Relaxed structures from a DFT study of these cases:
- the etch reaction Cu(s) + 2 HCl(g) + TMEDA(g) → CuCl2(TMEDA)(g) + H2(g) (TMEDA = tetramethylethylenediamine) of bulk Cu (Fm-3m)
- the reaction Cu* + 2 HCl(g) + TMEDA(g) → CuCl2(TMEDA)(g) + H2(g) (TMEDA = tetramethylethylenediamine) at the added Cu atom (originally bonded to 3 Cu) on Cu(111) with an adatom
- the added Cu atom (originally bonded to 3 Cu) carrying 2 Cl on Cu(111) with an adatom

They can include metastable forms and reference structures, such as a clean host or a free molecule. Learned potentials proposed many of the starting structures, and made any amorphous part.

A slab (C6Cl2Cu76H16N2), relaxed in r2SCAN+rVV10 with the first 25 atoms held:
102
Lattice="12.5875 0 0 6.2938 10.9011 0 0 0 25" pbc="T T F"
Cu 1.259 0.727 6
Cu 3.776 0.727 6
Cu 6.294 0.727 6
Cu 8.811 0.727 6
Cu 11.329 0.727 6
Cu 2.518 2.907 6
Cu 5.035 2.907 6
Cu 7.553 2.907 6
Cu 10.07 2.907 6
Cu 12.588 2.907 6
Cu 3.776 5.087 6
Cu 6.294 5.087 6
Cu 8.811 5.087 6
Cu 11.329 5.087 6
Cu 13.846 5.087 6
Cu 5.035 7.267 6
Cu 7.553 7.267 6
Cu 10.07 7.267 6
Cu 12.588 7.267 6
Cu 15.105 7.267 6
Cu 6.294 9.448 6
Cu 8.811 9.448 6
Cu 11.329 9.448 6
Cu 13.846 9.448 6
Cu 16.364 9.448 6
Cu 2.515 1.448 8.017
Cu 12.582 1.454 8.038
Cu 8.795 3.621 8.037
Cu 11.344 3.617 8.005
Cu 13.859 3.629 8.019
Cu 5.038 5.801 8.048
Cu 7.551 5.805 8.034
Cu 10.069 5.834 7.993
Cu 12.584 5.813 8.026
Cu 15.101 5.814 8.024
Cu 11.323 7.997 8.026
Cu 13.842 7.994 8.027
Cu 16.362 7.991 8.016
Cu 10.072 10.176 8.02
Cu 12.587 10.174 8.026
Cu 15.099 10.178 8.025
Cu 17.621 10.176 8.016
Cu 5.049 1.461 8.05
Cu 7.558 1.473 8.095
Cu 10.066 1.466 8.058
Cu 3.789 3.637 8.051
Cu 6.289 3.633 8.054
Cu 6.313 8.007 8.061
Cu 8.788 7.997 8.08
Cu 7.554 10.151 8.062
Cu 10.14 4.378 9.931
Cu 2.524 0.002 10.044
Cu 12.581 0.004 10.033
Cu 12.619 4.365 10.041
Cu 6.291 6.563 10.037
Cu 17.599 8.718 10.029
Cu 16.359 10.87 10.036
Cu 6.272 2.148 10.137
Cu 1.264 2.177 10.06
Cu 3.744 2.161 10.051
Cu 11.361 2.173 10.116
Cu 4.993 4.378 10.126
Cu 7.556 4.381 10.075
Cu 15.092 4.366 10.062
Cu 8.826 6.527 10.087
Cu 11.331 6.543 10.061
Cu 13.842 6.543 10.064
Cu 16.346 6.552 10.054
Cu 10.081 8.724 10.05
Cu 12.582 8.714 10.065
Cu 15.093 8.713 10.059
Cu 11.324 10.885 10.063
Cu 13.838 10.876 10.068
Cu 8.83 2.169 10.156
Cu 7.552 8.728 10.306
Cu 9.053 4.844 11.929
Cl 6.236 3.698 12.06
Cl 9.801 2.593 12.301
H 9.688 7.686 12.502
H 18.203 10.043 12.465
H 5.316 8.297 12.588
H 1.484 0.003 12.731
N 7.348 8.857 12.657
H 7.228 6.776 12.759
H 11.483 6.245 12.865
H 9.192 9.868 12.906
C 5.934 9.121 12.956
C 8.142 9.978 13.179
C 7.7 7.589 13.325
C 9.196 7.345 13.419
N 9.526 5.912 13.573
C 10.989 5.79 13.727
H 11.26 4.736 13.77
H 5.779 9.225 14.041
H 7.261 7.589 14.335
H 9.627 7.9 14.265
H 8.05 10.053 14.273
H 7.785 5.317 14.614
H 11.32 6.297 14.643
C 8.865 5.325 14.753
H 9.204 4.296 14.865
H 9.116 5.893 15.659

A molecule (C6Cl2CuH16N2, net moment 1 μB), relaxed in r2SCAN+rVV10:
27
C6Cl2CuH16N2
Cu -1.171 -0.932 -0.727
Cl -0.958 -0.606 -2.836
Cl -2.227 -1.916 0.857
N -1.026 1.103 0.052
C -0.914 2.118 -1.004
C -2.142 1.453 0.941
C 0.227 0.994 0.818
C 1.289 0.199 0.072
N 0.891 -1.205 -0.133
C 1.709 -1.818 -1.189
C 1.04 -1.986 1.103
H -1.826 2.118 -1.596
H -0.763 3.111 -0.559
H -0.092 1.884 -1.674
H -3.058 1.506 0.356
H -1.965 2.426 1.418
H -2.261 0.681 1.697
H -0.01 0.505 1.765
H 0.62 1.993 1.052
H 2.237 0.248 0.626
H 1.46 0.636 -0.913
H 1.382 -2.846 -1.339
H 1.572 -1.274 -2.119
H 2.77 -1.819 -0.902
H 2.096 -2.019 1.403
H 0.441 -1.558 1.901
H 0.677 -2.996 0.931

A molecule (C6Cl2CuH16N2, net moment 1 μB), relaxed in r2SCAN+rVV10:
27
C6Cl2CuH16N2
Cu -0.381 -1.474 -0.342
Cl -2.294 -2.526 -0.196
Cl 0.835 -3.122 -1.114
N 0.985 -0.021 -1.008
C 0.933 -0.001 -2.479
C 2.365 -0.311 -0.58
C 0.525 1.263 -0.445
C 0.073 1.048 0.982
N -0.985 0.02 1.007
C -1.087 -0.597 2.34
C -2.288 0.607 0.649
H 1.256 -0.972 -2.847
H -0.092 0.177 -2.804
H 1.582 0.789 -2.877
H 3.044 0.461 -0.962
H 2.426 -0.338 0.506
H 2.645 -1.289 -0.96
H 1.317 2.019 -0.498
H -0.307 1.618 -1.055
H 0.904 0.691 1.591
H -0.282 1.986 1.428
H -1.858 -1.364 2.305
H -1.341 0.156 3.096
H -0.137 -1.063 2.6
H -2.238 1.064 -0.338
H -2.571 1.368 1.386
H -3.027 -0.19 0.616
